Relaxed structures from a DFT study of an adatom of Cl on free-standing monolayer MoSi2N4

They can include metastable forms and reference structures, such as a clean host or a free molecule. Learned potentials proposed many of the starting structures, and made any amorphous part.

A slab (ClMo36N144Si72, charge +1), relaxed in HSE06:
253
Lattice="17.2989 0 0 -8.6494 14.9813 0 0 0 23" pbc="T T F"
N 1.44 0.831 6.746
N 4.324 0.833 6.748
N 7.208 0.833 6.745
N 10.092 0.833 6.748
N 12.976 0.831 6.746
N 15.857 0.84 6.721
N 0 3.331 6.745
N 2.883 3.328 6.748
N 5.766 3.329 6.745
N 8.649 3.329 6.745
N 11.533 3.328 6.748
N 14.415 3.331 6.745
N -1.442 5.827 6.741
N 1.442 5.826 6.745
N 4.325 5.826 6.745
N 7.208 5.826 6.745
N 10.09 5.826 6.745
N 12.973 5.826 6.744
N -2.883 8.323 6.74
N 0 8.323 6.74
N 2.884 8.323 6.744
N 5.767 8.324 6.748
N 8.648 8.324 6.747
N 11.532 8.323 6.744
N -4.324 10.819 6.74
N -1.442 10.82 6.74
N 1.44 10.819 6.741
N 4.323 10.818 6.744
N 7.208 10.821 6.746
N 10.092 10.818 6.744
N -5.765 13.316 6.744
N -2.883 13.318 6.744
N 0 13.318 6.744
N 2.881 13.316 6.745
N 5.76 13.313 6.721
N 8.656 13.313 6.721
Si -0.002 1.666 7.229
Si 2.882 1.664 7.237
Si 5.766 1.665 7.235
Si 8.649 1.665 7.235
Si 11.534 1.664 7.236
Si 14.418 1.666 7.229
Si -1.442 4.164 7.231
Si 1.442 4.162 7.235
Si 4.325 4.161 7.236
Si 7.208 4.161 7.235
Si 10.09 4.161 7.235
Si 12.973 4.162 7.234
Si -2.883 6.659 7.231
Si 0 6.659 7.231
Si 2.884 6.658 7.234
Si 5.767 6.658 7.235
Si 8.649 6.658 7.235
Si 11.532 6.658 7.234
Si -4.324 9.155 7.231
Si -1.442 9.155 7.23
Si 1.441 9.155 7.231
Si 4.324 9.154 7.234
Si 7.208 9.156 7.236
Si 10.091 9.154 7.234
Si -5.764 11.651 7.231
Si -2.882 11.652 7.231
Si -0.001 11.652 7.231
Si 2.881 11.651 7.231
Si 5.764 11.653 7.229
Si 8.652 11.653 7.229
Si -7.208 14.147 7.229
Si -4.324 14.149 7.234
Si -1.442 14.15 7.234
Si 1.441 14.149 7.234
Si 4.324 14.147 7.229
Si 7.208 14.149 7.184
N 7.208 14.149 8.913
N -0.005 1.673 8.972
N 2.878 1.662 8.976
N 5.765 1.665 8.973
N 8.65 1.665 8.973
N 11.538 1.661 8.976
N 14.42 1.672 8.972
N -1.442 4.169 8.97
N 1.441 4.163 8.974
N 4.324 4.16 8.973
N 7.208 4.161 8.973
N 10.091 4.16 8.973
N 12.975 4.163 8.974
N -2.883 6.661 8.969
N 0 6.661 8.969
N 2.883 6.658 8.971
N 5.767 6.659 8.973
N 8.649 6.659 8.973
N 11.532 6.658 8.971
N -4.322 9.154 8.969
N -1.442 9.155 8.968
N 1.439 9.154 8.969
N 4.323 9.155 8.974
N 7.208 9.161 8.976
N 10.092 9.155 8.974
N -5.76 11.648 8.969
N 2.876 11.648 8.97
N -2.881 11.65 8.969
N -0.003 11.65 8.969
N 5.757 11.652 8.972
N 8.658 11.652 8.971
N -7.203 14.141 8.972
N -4.324 14.148 8.974
N -1.442 14.149 8.971
N 1.441 14.148 8.974
N 4.32 14.141 8.972
Mo 5.768 0 10.2
Mo 8.648 0 10.2
Mo -1.442 2.51 10.198
Mo 1.434 2.501 10.201
Mo 4.32 2.494 10.202
Mo 7.208 2.497 10.202
Mo 10.095 2.494 10.202
Mo 12.982 2.501 10.201
Mo -2.883 5 10.198
Mo 0 5 10.198
Mo 2.884 4.995 10.2
Mo 5.766 4.994 10.202
Mo 8.65 4.994 10.202
Mo 11.532 4.995 10.2
Mo -4.323 7.492 10.199
Mo -1.442 7.493 10.199
Mo 1.44 7.492 10.199
Mo 4.324 7.489 10.2
Mo 7.208 7.496 10.202
Mo 10.092 7.489 10.2
Mo -5.761 9.985 10.198
Mo -2.881 9.986 10.199
Mo -0.002 9.986 10.199
Mo 2.878 9.985 10.198
Mo 5.759 9.992 10.201
Mo 8.657 9.992 10.201
Mo -7.197 12.478 10.197
Mo -4.32 12.482 10.198
Mo -1.442 12.482 10.199
Mo 1.436 12.482 10.198
Mo 4.313 12.478 10.198
Mo 7.208 12.507 10.187
Mo -5.766 14.973 10.201
Mo 2.883 14.973 10.201
Mo 5.786 14.97 10.187
Mo 8.63 14.97 10.187
N 7.208 14.149 11.275
N -0.015 1.664 11.423
N 2.875 1.66 11.428
N 5.765 1.664 11.43
N 8.651 1.664 11.43
N 11.541 1.66 11.428
N 14.431 1.664 11.423
N -1.442 4.17 11.424
N 1.44 4.164 11.424
N 4.323 4.161 11.43
N 7.208 4.161 11.431
N 10.093 4.161 11.43
N 12.975 4.164 11.424
N -2.883 6.661 11.428
N -0.001 6.661 11.429
N 2.883 6.659 11.429
N 5.766 6.66 11.43
N 8.65 6.66 11.43
N 11.533 6.658 11.429
N -4.322 9.154 11.428
N -1.442 9.155 11.429
N 1.439 9.154 11.429
N 4.322 9.155 11.424
N 7.208 9.165 11.428
N 10.094 9.155 11.424
N -5.759 11.648 11.423
N 2.876 11.648 11.424
N -2.881 11.65 11.428
N -0.002 11.65 11.428
N 5.759 11.665 11.423
N 8.656 11.666 11.422
N -7.216 14.136 11.422
N -4.323 14.147 11.424
N -1.442 14.149 11.429
N 1.44 14.147 11.424
N 4.333 14.136 11.422
Si -0.015 1.64 13.165
Si 14.43 1.64 13.164
Si 2.877 1.661 13.168
Si 5.765 1.664 13.168
Si 8.651 1.664 13.168
Si 11.539 1.661 13.168
Si -1.442 4.156 13.165
Si 1.438 4.156 13.164
Si 4.323 4.16 13.169
Si 7.208 4.161 13.17
Si 10.092 4.16 13.168
Si 12.978 4.156 13.164
Si -2.883 6.657 13.167
Si 0 6.657 13.167
Si 2.883 6.658 13.167
Si 5.766 6.66 13.169
Si 8.649 6.66 13.168
Si 11.532 6.658 13.167
Si -4.326 9.156 13.167
Si -1.442 9.155 13.167
Si 1.442 9.156 13.167
Si 4.327 9.161 13.164
Si 7.208 9.163 13.168
Si 10.088 9.161 13.164
Si -5.771 11.655 13.164
Si -2.885 11.653 13.167
Si 0.001 11.652 13.167
Si 2.887 11.655 13.165
Si 5.78 11.677 13.165
Si 8.635 11.677 13.164
Si -7.236 14.149 13.164
Si -4.331 14.148 13.164
Si -1.442 14.149 13.167
Si 1.448 14.148 13.164
Si 4.353 14.149 13.164
N -0.002 3.318 13.641
N 14.418 3.318 13.641
N 4.334 10.827 13.641
N 10.082 10.827 13.64
N -5.777 13.321 13.641
N 2.894 13.321 13.641
N 1.433 0.828 13.654
N 4.321 0.831 13.654
N 7.208 0.832 13.657
N 10.095 0.831 13.654
N 12.982 0.828 13.654
N 15.857 0.832 13.714
N 2.88 3.326 13.654
N 5.765 3.329 13.658
N 8.65 3.329 13.658
N 11.535 3.326 13.654
N -1.442 5.822 13.655
N 1.441 5.822 13.654
N 4.325 5.826 13.657
N 7.208 5.827 13.658
N 10.091 5.826 13.657
N 12.975 5.822 13.653
N -2.884 8.323 13.656
N 0.001 8.323 13.656
N 2.886 8.325 13.654
N 5.767 8.327 13.654
N 8.648 8.327 13.654
N 11.53 8.325 13.653
N -4.328 10.822 13.655
N -1.442 10.821 13.656
N 1.445 10.822 13.655
N 7.208 10.829 13.654
N -2.887 13.318 13.653
N 0.003 13.318 13.653
N 5.767 13.317 13.713
N 8.648 13.318 13.713
Si 7.207 14.149 14.252
Cl 7.207 14.147 16.279

A slab (ClMo36N144Si72, net moment 1 μB), relaxed in HSE06:
253
Lattice="17.2989 0 0 -8.6494 14.9813 0 0 0 23" pbc="T T F"
N 1.444 0.832 6.741
N 4.325 0.833 6.743
N 7.208 0.833 6.743
N 10.089 0.832 6.741
N 12.968 0.829 6.721
N 15.863 0.829 6.721
N -0.001 3.329 6.743
N 2.882 3.33 6.745
N 5.766 3.33 6.744
N 8.65 3.33 6.745
N 11.533 3.329 6.743
N 14.416 3.336 6.721
N -1.441 5.828 6.741
N 1.442 5.825 6.745
N 4.325 5.826 6.744
N 7.208 5.826 6.744
N 10.091 5.825 6.745
N 12.974 5.828 6.741
N -2.883 8.324 6.74
N 0.001 8.323 6.743
N 2.884 8.323 6.744
N 5.766 8.323 6.744
N 8.649 8.323 6.744
N 11.532 8.323 6.743
N -4.325 10.82 6.74
N -1.442 10.82 6.74
N 1.442 10.819 6.743
N 4.325 10.82 6.745
N 7.207 10.82 6.745
N 10.091 10.819 6.743
N -5.765 13.316 6.74
N -2.883 13.317 6.74
N -0.001 13.316 6.74
N 2.881 13.315 6.741
N 5.766 13.318 6.743
N 8.651 13.315 6.741
Si 0 1.662 7.236
Si 2.883 1.664 7.24
Si 5.766 1.665 7.24
Si 8.649 1.664 7.24
Si 11.532 1.662 7.236
Si 14.416 1.665 7.197
Si -1.443 4.163 7.236
Si 1.44 4.161 7.242
Si 4.324 4.162 7.241
Si 7.208 4.162 7.241
Si 10.092 4.161 7.242
Si 12.976 4.163 7.236
Si -2.883 6.66 7.237
Si 0 6.659 7.24
Si 2.883 6.658 7.241
Si 5.766 6.658 7.241
Si 8.649 6.658 7.241
Si 11.533 6.659 7.24
Si -4.325 9.156 7.238
Si -1.442 9.156 7.238
Si 1.442 9.155 7.24
Si 4.325 9.155 7.241
Si 7.207 9.155 7.241
Si 10.091 9.155 7.24
Si -5.766 11.652 7.238
Si -2.883 11.652 7.237
Si -0.001 11.652 7.238
Si 2.883 11.652 7.24
Si 5.766 11.654 7.242
Si 8.65 11.652 7.24
Si -7.206 14.148 7.237
Si -4.324 14.149 7.238
Si -1.442 14.149 7.238
Si 1.44 14.148 7.237
Si 4.323 14.15 7.236
Si 7.21 14.15 7.236
N 14.416 1.665 8.922
N 0.004 1.657 8.971
N 2.883 1.664 8.975
N 5.766 1.665 8.974
N 8.65 1.664 8.975
N 11.529 1.657 8.971
N -1.446 4.168 8.971
N 1.437 4.159 8.977
N 4.324 4.162 8.976
N 7.209 4.162 8.976
N 10.095 4.159 8.977
N 12.979 4.169 8.971
N -2.883 6.663 8.972
N -0.001 6.658 8.975
N 2.883 6.657 8.976
N 5.766 6.658 8.976
N 8.65 6.657 8.976
N 11.533 6.658 8.975
N -4.325 9.157 8.972
N -1.442 9.157 8.972
N 1.442 9.155 8.974
N 4.326 9.156 8.976
N 7.207 9.156 8.976
N 10.091 9.155 8.974
N -5.765 11.651 8.972
N -2.883 11.652 8.972
N -0.002 11.651 8.972
N 2.883 11.652 8.975
N 5.766 11.657 8.977
N 8.65 11.653 8.975
N -7.204 14.146 8.972
N -4.323 14.148 8.972
N -1.443 14.148 8.972
N 1.437 14.146 8.972
N 4.316 14.15 8.971
N 7.216 14.15 8.971
Mo 5.766 -0.001 10.204
Mo 14.416 0.021 10.191
Mo 1.439 2.491 10.205
Mo 4.325 2.497 10.205
Mo 7.208 2.497 10.205
Mo 10.093 2.491 10.205
Mo 12.992 2.486 10.191
Mo 15.839 2.486 10.191
Mo -2.883 5.001 10.202
Mo -0.006 4.995 10.205
Mo 2.88 4.992 10.206
Mo 5.766 4.994 10.206
Mo 8.653 4.992 10.206
Mo 11.539 4.995 10.205
Mo -4.325 7.494 10.203
Mo -1.442 7.494 10.203
Mo 1.441 7.491 10.205
Mo 4.325 7.491 10.206
Mo 7.208 7.491 10.206
Mo 10.091 7.491 10.205
Mo -5.766 9.988 10.204
Mo -2.883 9.989 10.203
Mo -0.001 9.988 10.204
Mo 2.883 9.987 10.205
Mo 5.766 9.991 10.206
Mo 8.65 9.987 10.205
Mo -7.205 12.483 10.203
Mo -4.324 12.484 10.203
Mo -1.443 12.484 10.203
Mo 1.439 12.483 10.203
Mo 4.321 12.489 10.205
Mo 7.212 12.489 10.205
Mo -8.643 14.978 10.202
Mo -5.764 14.98 10.203
Mo -0.003 14.98 10.203
Mo 2.877 14.978 10.202
N 14.416 1.665 11.305
N -0.011 1.654 11.432
N 2.884 1.663 11.432
N 5.766 1.664 11.435
N 8.649 1.663 11.432
N 11.544 1.654 11.432
N -1.456 4.157 11.432
N 1.435 4.158 11.436
N 4.323 4.161 11.436
N 7.209 4.161 11.436
N 10.098 4.157 11.435
N 12.989 4.157 11.432
N -2.883 6.663 11.431
N -0.001 6.659 11.432
N 2.882 6.658 11.436
N 5.766 6.658 11.437
N 8.651 6.658 11.436
N 11.534 6.659 11.432
N -4.324 9.157 11.434
N -1.442 9.157 11.434
N 1.441 9.155 11.435
N 4.325 9.157 11.436
N 7.208 9.157 11.436
N 10.091 9.155 11.435
N -5.765 11.652 11.434
N -2.883 11.652 11.435
N -0.001 11.652 11.434
N 2.882 11.652 11.432
N 5.766 11.66 11.436
N 8.651 11.652 11.432
N -7.204 14.146 11.431
N -4.324 14.148 11.434
N -1.443 14.148 11.434
N 1.437 14.146 11.431
N 4.321 14.164 11.432
N 7.212 14.164 11.432
Si -0.027 1.664 13.168
Si 2.876 1.664 13.168
Si 5.766 1.664 13.17
Si 8.656 1.664 13.168
Si 11.559 1.664 13.168
Si -1.455 4.139 13.168
Si 12.988 4.139 13.168
Si 1.435 4.158 13.171
Si 4.323 4.16 13.171
Si 7.21 4.16 13.171
Si 10.097 4.158 13.171
Si -2.883 6.653 13.168
Si -0.004 6.653 13.168
Si 2.881 6.657 13.171
Si 5.766 6.658 13.172
Si 8.651 6.657 13.171
Si 11.537 6.653 13.168
Si -4.324 9.154 13.17
Si -1.442 9.154 13.17
Si 1.441 9.155 13.17
Si 4.325 9.157 13.171
Si 7.208 9.157 13.171
Si 10.091 9.155 13.17
Si -5.768 11.653 13.17
Si -2.883 11.652 13.17
Si 0.001 11.653 13.17
Si 2.886 11.658 13.168
Si 5.766 11.659 13.171
Si 8.647 11.658 13.168
Si -4.326 14.15 13.17
Si -1.44 14.15 13.17
Si -7.213 14.152 13.168
Si 1.447 14.152 13.168
Si 4.338 14.172 13.168
Si 7.195 14.172 13.168
N 1.432 0.836 13.654
N 4.322 0.833 13.664
N 7.211 0.833 13.664
N 10.101 0.836 13.654
N 12.971 0.83 13.727
N 15.861 0.83 13.728
N -0.007 3.325 13.666
N 2.88 3.328 13.665
N 5.766 3.329 13.666
N 8.653 3.328 13.665
N 11.54 3.325 13.666
N 14.416 3.333 13.727
N -1.443 5.816 13.654
N 1.439 5.823 13.665
N 4.324 5.826 13.667
N 7.209 5.826 13.667
N 10.093 5.823 13.665
N 12.976 5.816 13.654
N -2.883 8.32 13.664
N 0 8.32 13.664
N 2.883 8.323 13.666
N 5.766 8.324 13.667
N 8.649 8.323 13.666
N 11.533 8.32 13.664
N -4.325 10.819 13.665
N -1.441 10.819 13.665
N 1.444 10.822 13.664
N 4.326 10.823 13.665
N 7.207 10.823 13.665
N 10.089 10.822 13.664
N -5.769 13.318 13.664
N -2.883 13.317 13.665
N 0.003 13.318 13.664
N 2.891 13.323 13.654
N 5.766 13.325 13.666
N 8.641 13.323 13.654
Si 14.415 1.665 14.232
Cl 14.414 1.664 16.279

A slab (ClMo36N144Si72, charge -1), relaxed in r2SCAN+rVV10:
253
Lattice="17.3378 0 0 -8.6689 15.015 0 0 0 23" pbc="T T F"
N 1.445 0.834 6.746
N 4.334 0.834 6.748
N 7.224 0.834 6.748
N 10.114 0.834 6.748
N 13.003 0.834 6.746
N 15.893 0.839 6.728
N 0 3.338 6.744
N 2.89 3.337 6.748
N 5.779 3.337 6.748
N 8.669 3.337 6.748
N 11.558 3.337 6.748
N 14.448 3.338 6.744
N -1.445 5.84 6.745
N 1.445 5.839 6.747
N 4.335 5.839 6.748
N 7.224 5.839 6.748
N 10.113 5.839 6.748
N 13.003 5.839 6.747
N -2.89 8.342 6.746
N 0 8.342 6.746
N 2.889 8.341 6.747
N 5.779 8.342 6.748
N 8.669 8.342 6.748
N 11.558 8.341 6.747
N -4.334 10.844 6.745
N -1.445 10.844 6.746
N 1.444 10.844 6.745
N 4.333 10.843 6.744
N 7.224 10.844 6.746
N 10.115 10.843 6.744
N -5.778 13.346 6.744
N -2.889 13.347 6.747
N 0 13.347 6.747
N 2.888 13.346 6.744
N 5.775 13.344 6.728
N 8.673 13.344 6.728
Si -1.445 4.17 7.248
Si 1.443 4.17 7.25
Si 13.005 4.17 7.25
Si -2.89 6.673 7.248
Si 0 6.673 7.248
Si 2.889 6.673 7.25
Si 11.559 6.673 7.25
Si -4.335 9.176 7.248
Si -1.445 9.176 7.248
Si 1.445 9.176 7.248
Si 4.334 9.177 7.25
Si 10.113 9.177 7.25
Si -5.78 11.679 7.248
Si -2.89 11.678 7.248
Si 0 11.678 7.248
Si 2.89 11.679 7.248
Si -4.336 14.18 7.25
Si -1.445 14.18 7.25
Si 1.446 14.18 7.25
Si 7.224 14.181 7.219
Si -0.002 1.667 7.25
Si 2.887 1.667 7.251
Si 5.778 1.668 7.25
Si 8.67 1.668 7.251
Si 11.561 1.667 7.251
Si 14.45 1.667 7.25
Si 4.333 4.17 7.251
Si 7.224 4.171 7.25
Si 10.115 4.17 7.251
Si 5.779 6.674 7.251
Si 8.669 6.674 7.251
Si 7.224 9.178 7.251
Si 5.779 11.681 7.25
Si 8.669 11.681 7.25
Si -7.226 14.179 7.25
Si 4.336 14.179 7.25
N 7.224 14.181 8.941
N -0.005 1.669 8.978
N 2.888 1.668 8.982
N 5.778 1.668 8.982
N 8.669 1.668 8.982
N 11.56 1.667 8.982
N 14.453 1.669 8.978
N -1.445 4.172 8.979
N 1.444 4.17 8.981
N 4.334 4.17 8.982
N 7.224 4.171 8.982
N 10.114 4.17 8.982
N 13.004 4.17 8.981
N -2.89 6.674 8.98
N 0 6.674 8.98
N 2.889 6.674 8.981
N 5.779 6.674 8.982
N 8.669 6.674 8.982
N 11.559 6.673 8.981
N -4.334 9.176 8.98
N -1.445 9.176 8.98
N 1.444 9.176 8.98
N 4.335 9.177 8.981
N 7.224 9.178 8.982
N 10.113 9.177 8.981
N -5.778 11.678 8.979
N -2.889 11.678 8.98
N -0.001 11.678 8.98
N 2.888 11.678 8.979
N 5.776 11.682 8.978
N 8.672 11.682 8.978
N -7.226 14.176 8.978
N -4.336 14.181 8.981
N -1.445 14.18 8.981
N 1.446 14.181 8.981
N 4.336 14.176 8.978
Mo 2.884 -0.001 10.226
Mo 5.778 -0.001 10.225
Mo 8.67 -0.001 10.225
Mo 11.563 -0.001 10.226
Mo -1.445 2.501 10.225
Mo 1.441 2.499 10.226
Mo 4.332 2.501 10.227
Mo 7.224 2.502 10.227
Mo 10.116 2.501 10.227
Mo 13.007 2.499 10.226
Mo -2.889 5.005 10.225
Mo -0.001 5.005 10.225
Mo 2.888 5.004 10.226
Mo 5.779 5.005 10.227
Mo 8.669 5.005 10.227
Mo 11.56 5.004 10.226
Mo -4.334 7.508 10.225
Mo -1.445 7.508 10.225
Mo 1.444 7.508 10.225
Mo 4.334 7.509 10.226
Mo 7.224 7.51 10.227
Mo 10.114 7.509 10.225
Mo -5.78 10.011 10.225
Mo -2.89 10.01 10.225
Mo 0 10.01 10.225
Mo 2.89 10.011 10.225
Mo 5.781 10.015 10.226
Mo 8.667 10.015 10.226
Mo -7.225 12.513 10.225
Mo -4.335 12.512 10.225
Mo -1.445 12.512 10.225
Mo 1.445 12.512 10.225
Mo 4.336 12.513 10.225
Mo 7.224 12.543 10.217
Mo 5.805 15 10.217
Mo 8.643 15 10.217
N 7.224 14.181 11.404
N -0.013 1.658 11.473
N 2.886 1.666 11.471
N 5.778 1.667 11.47
N 8.669 1.667 11.47
N 11.562 1.666 11.471
N 14.461 1.658 11.473
N -1.445 4.173 11.468
N 1.444 4.171 11.469
N 4.333 4.171 11.47
N 7.224 4.171 11.471
N 10.115 4.171 11.47
N 13.004 4.171 11.469
N -2.89 6.674 11.47
N 0 6.674 11.47
N 2.889 6.674 11.47
N 5.779 6.674 11.47
N 8.669 6.674 11.47
N 11.559 6.674 11.47
N -4.334 9.176 11.47
N -1.445 9.176 11.47
N 1.444 9.176 11.47
N 4.334 9.177 11.469
N 7.224 9.18 11.471
N 10.114 9.177 11.469
N -5.778 11.677 11.468
N -2.89 11.678 11.469
N 0 11.678 11.47
N 2.888 11.677 11.468
N 5.781 11.694 11.473
N 8.666 11.694 11.473
N -7.239 14.175 11.473
N -4.335 14.18 11.469
N -1.445 14.18 11.47
N 1.445 14.18 11.469
N 4.349 14.175 11.473
Si -0.013 1.648 13.199
Si 14.461 1.648 13.199
Si 2.882 1.664 13.204
Si 5.777 1.667 13.203
Si 8.671 1.667 13.203
Si 11.566 1.664 13.204
Si -1.445 4.164 13.203
Si 1.44 4.166 13.201
Si 4.332 4.17 13.203
Si 7.224 4.171 13.204
Si 10.116 4.169 13.203
Si 13.008 4.166 13.201
Si -2.889 6.671 13.203
Si -0.001 6.671 13.203
Si 2.889 6.674 13.203
Si 5.779 6.676 13.203
Si 8.669 6.676 13.203
Si 11.559 6.674 13.203
Si -4.336 9.177 13.203
Si -1.445 9.176 13.203
Si 1.446 9.177 13.203
Si 4.336 9.183 13.201
Si 7.224 9.185 13.204
Si 10.112 9.183 13.201
Si -5.785 11.682 13.202
Si -2.892 11.679 13.203
Si 0.002 11.679 13.203
Si 2.895 11.682 13.203
Si 5.791 11.7 13.199
Si 8.657 11.7 13.199
Si -7.248 14.18 13.199
Si -4.342 14.179 13.201
Si -1.445 14.18 13.203
Si 1.452 14.179 13.201
Si 4.358 14.18 13.199
N 1.439 0.831 13.706
N 4.332 0.834 13.702
N 7.224 0.834 13.703
N 10.116 0.834 13.702
N 13.009 0.831 13.706
N -0.001 3.331 13.695
N 2.888 3.335 13.702
N 5.779 3.336 13.703
N 8.669 3.336 13.703
N 11.56 3.335 13.702
N 14.448 3.331 13.695
N -1.445 5.837 13.702
N 1.445 5.838 13.702
N 4.334 5.839 13.703
N 7.224 5.84 13.703
N 10.114 5.839 13.703
N 13.003 5.838 13.702
N -2.89 8.342 13.703
N 0 8.341 13.703
N 2.891 8.342 13.702
N 5.78 8.344 13.702
N 8.668 8.344 13.702
N 11.557 8.342 13.702
N -4.336 10.845 13.702
N -1.445 10.845 13.703
N 1.446 10.845 13.702
N 4.339 10.848 13.695
N 10.109 10.848 13.695
N 7.224 10.851 13.706
N -5.785 13.349 13.695
N -2.891 13.347 13.702
N 0.001 13.347 13.702
N 2.895 13.349 13.695
N 15.893 0.856 13.768
N 5.761 13.336 13.768
N 8.687 13.336 13.768
Si 7.224 14.181 14.186
Cl 7.224 14.181 16.272
